Relaxed structures: Fm-3m CaF2(111) on P-3m1 BaMg2As2(0001)

4 cells of CaF2(111) on 3 of BaMg2As2(0001), with [1-10] along [1-100]; the film is strained by +0.8% and +0.8% in the plane and −0.8% along its normal. The learned potential PET-MAD placed the film on the substrate, for up to three pairs of terminations. DFT then relaxed up to 6 Å on each side of the interface, with the rest of the substrate held and the rest of the film rigid, and the same atoms of each slab alone.

The strained slab of Fm-3m CaF2(111) alone (24 Ca and 48 F atoms), relaxed in r2SCAN+rVV10:
72
Lattice="0 7.7389 0 -6.702 -3.8694 0 0 0 30.24" pbc="T T F"
F -3.38 -1.936 6.589
F -0.029 -0.002 6.59
F -3.381 1.932 6.589
F -0.029 3.867 6.589
Ca -5.616 -1.936 7.368
Ca -2.264 -0.003 7.368
Ca -5.614 1.933 7.368
Ca -2.264 3.867 7.369
F -4.498 -0.002 8.143
F -1.147 1.933 8.142
F -4.497 3.867 8.142
F -1.147 5.801 8.142
F -5.615 -1.937 9.686
F -2.264 -0.002 9.685
F -5.615 1.933 9.685
F -2.264 3.868 9.686
Ca -4.498 -0.001 10.462
Ca -1.148 1.933 10.462
Ca -4.498 3.868 10.462
Ca -1.147 5.803 10.462
F -3.381 -1.936 11.229
F -0.03 -0.001 11.229
F -3.381 1.933 11.229
F -0.03 3.868 11.229
F -4.5 0 12.799
F -1.149 1.935 12.799
F -4.5 3.869 12.799
F -1.149 5.804 12.799
Ca -3.382 -1.935 13.566
Ca -0.031 0 13.566
Ca -3.382 1.934 13.566
Ca -0.031 3.869 13.566
F -5.616 -1.935 14.335
F -2.265 -0.001 14.335
F -5.616 1.934 14.335
F -2.265 3.869 14.335
F -3.383 -1.935 15.907
F -0.032 0 15.907
F -3.383 1.935 15.907
F -0.032 3.869 15.907
Ca -5.616 -1.935 16.674
Ca -2.265 0 16.674
Ca -5.616 1.934 16.674
Ca -2.265 3.869 16.674
F -4.499 -0.001 17.442
F -1.148 1.934 17.442
F -4.499 3.869 17.442
F -1.148 5.804 17.442
F -5.616 -1.936 19.016
F -2.265 -0.001 19.016
F -5.616 1.933 19.016
F -2.265 3.868 19.016
Ca -4.502 -0.001 19.787
Ca -1.151 1.934 19.787
Ca -4.502 3.869 19.787
Ca -1.151 5.803 19.787
F -3.381 -1.936 20.556
F -0.03 -0.001 20.556
F -3.381 1.934 20.556
F -0.03 3.869 20.556
F -4.494 0.001 22.103
F -1.143 1.936 22.103
F -4.494 3.871 22.103
F -1.143 5.806 22.103
Ca -3.378 -1.935 22.879
Ca -0.027 -0.001 22.879
Ca -3.378 1.934 22.879
Ca -0.027 3.869 22.879
F -5.611 -1.932 23.673
F -2.26 0.003 23.673
F -5.611 1.937 23.673
F -2.26 3.872 23.673
